Relaxed surfaces of LaAsSe3Sr3 (I-43m)

Miller indices refer to the conventional cell with roughly a = 12.5 Å. A slab's termination, or an adsorbate's site, needn't be the most stable one. Unless it was free, the lattice is the bulk crystal's, which may come from another functional.

A (100) slab (8 As, 8 La, 24 Se and 24 Sr atoms), relaxed in r2SCAN+rVV10:
64
Lattice="12.4623 0 0 0 12.4623 0 0 0 25.0419" pbc="T T F"
Se 1.55 1.55 7.838
Se 7.799 1.586 7.808
Se 10.876 4.663 7.808
Se 1.586 7.799 7.808
Se 4.663 10.876 7.808
Se 10.912 10.912 7.838
Sr 4.668 1.585 7.888
Sr 10.912 1.55 7.92
Sr 1.585 4.668 7.888
As 4.737 4.737 7.906
As 7.725 7.725 7.906
Sr 10.877 7.794 7.888
Sr 1.55 10.912 7.92
Sr 7.794 10.877 7.888
La 7.747 4.715 7.973
La 4.715 7.747 7.973
Sr 7.784 1.579 10.94
La 4.705 4.705 10.91
As 7.737 4.725 10.912
Sr 10.884 4.678 10.94
As 4.725 7.737 10.912
Sr 1.579 7.784 10.94
La 7.758 7.758 10.91
Sr 4.678 10.884 10.94
Sr 1.559 1.559 10.978
Se 4.673 1.578 10.971
Se 10.901 1.562 11.005
Se 1.578 4.673 10.971
Se 10.884 7.789 10.971
Se 1.562 10.901 11.005
Se 7.789 10.884 10.971
Sr 10.904 10.904 10.978
Se 4.669 4.669 14.037
Se 7.793 7.793 14.037
As 1.506 1.506 14.13
La 10.936 1.527 14.132
Sr 4.653 1.553 14.102
Se 7.809 1.558 14.071
Sr 1.553 4.653 14.102
Sr 7.79 4.672 14.064
Se 10.904 4.653 14.071
Se 1.558 7.809 14.071
Sr 4.672 7.79 14.064
Sr 10.909 7.81 14.102
La 1.527 10.936 14.132
Se 4.653 10.904 14.071
Sr 7.81 10.909 14.102
As 10.956 10.956 14.13
La 1.516 1.516 17.069
As 10.969 1.494 17.135
Sr 4.681 4.681 17.122
Sr 7.782 7.782 17.122
La 10.946 10.946 17.069
As 1.494 10.969 17.135
Se 4.645 1.568 17.234
Sr 7.816 1.563 17.154
Se 1.568 4.645 17.234
Sr 10.899 4.646 17.154
Se 7.781 4.681 17.204
Sr 1.563 7.816 17.154
Se 4.681 7.781 17.204
Se 10.894 7.817 17.234
Sr 4.646 10.899 17.154
Se 7.817 10.894 17.234

A (100) slab (8 As, 8 La, 24 Se and 24 Sr atoms), relaxed in r2SCAN+rVV10:
64
Lattice="12.4623 0 0 0 12.4623 0 0 0 25.0958" pbc="T T F"
As 10.989 1.474 7.835
Se 4.628 1.558 7.836
Se 1.558 4.628 7.836
Se 10.905 7.834 7.836
Se 7.834 10.905 7.836
As 1.474 10.989 7.835
Sr 7.835 1.547 7.91
Sr 10.915 4.628 7.91
Se 7.796 4.667 7.912
Sr 1.547 7.835 7.91
Se 4.667 7.796 7.912
Sr 4.628 10.915 7.91
La 1.49 1.49 7.969
Sr 4.668 4.668 7.969
Sr 7.794 7.794 7.969
La 10.972 10.972 7.969
Se 1.558 1.558 10.974
Sr 4.686 1.584 10.968
Se 7.789 1.578 10.996
Sr 10.892 1.571 10.958
Sr 1.584 4.686 10.968
La 7.747 4.715 11.017
Se 10.884 4.673 10.996
La 4.715 7.747 11.017
Se 1.578 7.789 10.996
Sr 10.878 7.777 10.968
Sr 1.571 10.892 10.958
Se 4.673 10.884 10.996
Sr 7.777 10.878 10.968
Se 10.904 10.904 10.974
As 4.724 4.724 11.053
As 7.738 7.738 11.053
As 7.738 4.724 14.042
As 4.724 7.738 14.042
Sr 1.571 1.571 14.138
Se 4.673 1.578 14.1
Sr 7.777 1.584 14.128
Se 10.904 1.558 14.122
Se 1.578 4.673 14.1
La 4.715 4.715 14.079
Sr 10.878 4.686 14.128
La 7.747 7.747 14.079
Sr 1.584 7.777 14.128
Se 10.884 7.789 14.1
Se 1.558 10.904 14.122
Sr 4.686 10.878 14.128
Se 7.789 10.884 14.1
Sr 10.892 10.892 14.138
La 10.972 1.49 17.127
Sr 7.794 4.668 17.126
Sr 4.668 7.794 17.126
La 1.49 10.972 17.127
Sr 4.628 1.547 17.186
Sr 1.547 4.628 17.186
Se 4.667 4.667 17.184
Se 7.796 7.796 17.184
Sr 10.915 7.835 17.186
Sr 7.835 10.915 17.186
As 1.474 1.474 17.26
Se 7.834 1.558 17.26
Se 10.905 4.628 17.26
Se 1.558 7.834 17.26
Se 4.628 10.905 17.26
As 10.989 10.989 17.26

A (310) slab (12 As, 12 La, 36 Se and 36 Sr atoms), relaxed in r2SCAN+rVV10:
96
Lattice="12.4623 0 0 -6.2312 19.7047 0 0 0 27.4669" pbc="T T F"
Se 7.822 7.129 7.703
As 1.465 7.169 7.821
Sr 4.654 7.205 7.828
La -1.538 7.238 7.914
Se 10.927 0.121 8.746
Se 4.651 0.038 8.832
Se 4.65 10.012 8.794
Sr 7.815 0.14 8.93
Sr 1.535 0.202 8.898
As -1.501 9.927 8.877
La 1.529 9.897 8.933
Sr 7.81 9.951 8.863
Se 1.566 3.005 9.832
Se 1.566 12.85 9.805
Se 7.781 12.854 9.84
Sr 4.679 2.867 9.922
Se 7.788 2.947 9.876
Sr 10.903 2.934 9.869
Sr -1.568 12.837 9.893
Sr 4.685 12.846 9.93
La 1.519 5.99 10.537
Se 4.655 5.928 10.601
Sr 7.811 5.946 10.568
As -1.515 6.027 10.586
Se -1.571 15.743 10.863
Se 4.686 15.697 10.892
Sr -4.686 15.647 10.98
Sr 1.572 15.696 10.956
Sr 4.647 18.683 11.636
La -1.518 8.879 11.713
As 1.507 8.857 11.682
Sr 4.654 8.883 11.728
Se 7.812 8.881 11.748
Se -4.655 18.679 11.68
La -1.513 18.706 11.721
As 1.516 18.721 11.77
As 4.728 1.874 12.814
La 7.748 1.914 12.782
Se 10.883 1.944 12.772
Sr 1.583 1.963 12.758
Se -1.556 11.807 12.796
Sr 1.554 11.81 12.778
Se 4.671 11.806 12.83
Sr 7.794 11.815 12.82
Sr -1.557 4.94 13.603
Sr 4.674 4.899 13.636
Se 7.787 4.929 13.598
Se 1.562 4.967 13.571
Sr -1.557 14.805 13.831
Se 7.794 14.738 13.896
Se 1.556 14.775 13.869
Sr 4.674 14.765 13.864
Se -1.561 7.899 14.637
Sr 1.562 7.89 14.647
Se 4.675 7.898 14.671
Sr 7.785 7.894 14.689
Sr -4.649 17.741 14.709
As -1.503 17.831 14.653
La 1.516 17.791 14.685
Se 4.651 17.761 14.695
La 4.718 0.998 15.746
As 7.747 0.984 15.697
Sr -1.578 10.822 15.739
Se 1.581 10.824 15.719
Se 1.576 1.026 15.787
Sr 10.878 1.022 15.831
La 4.713 10.826 15.754
As 7.738 10.848 15.785
Sr 7.803 4.009 16.511
Sr 1.545 4.058 16.487
Se 4.66 3.961 16.604
Se 10.917 4.008 16.575
As 4.716 13.678 16.881
La 7.75 13.714 16.93
Se -1.576 13.777 16.866
Sr 1.58 13.759 16.899
Sr -1.547 6.858 17.537
Sr -1.552 16.838 17.545
Se 1.55 6.851 17.627
Sr 4.663 6.868 17.574
Se -4.665 16.7 17.635
Se 1.556 16.758 17.591
Sr 4.672 16.771 17.598
Se 7.797 6.854 17.662
La 7.76 9.808 18.534
Sr 1.584 19.565 18.537
Sr 1.578 9.754 18.604
As 4.73 9.777 18.59
Sr -4.696 19.503 18.569
Se -1.581 19.666 18.635
Se -1.581 9.692 18.673
Se 4.695 19.584 18.721
Sr -1.577 12.5 19.639
La 4.694 12.466 19.553
As 7.696 12.535 19.646
Se 1.59 12.575 19.763
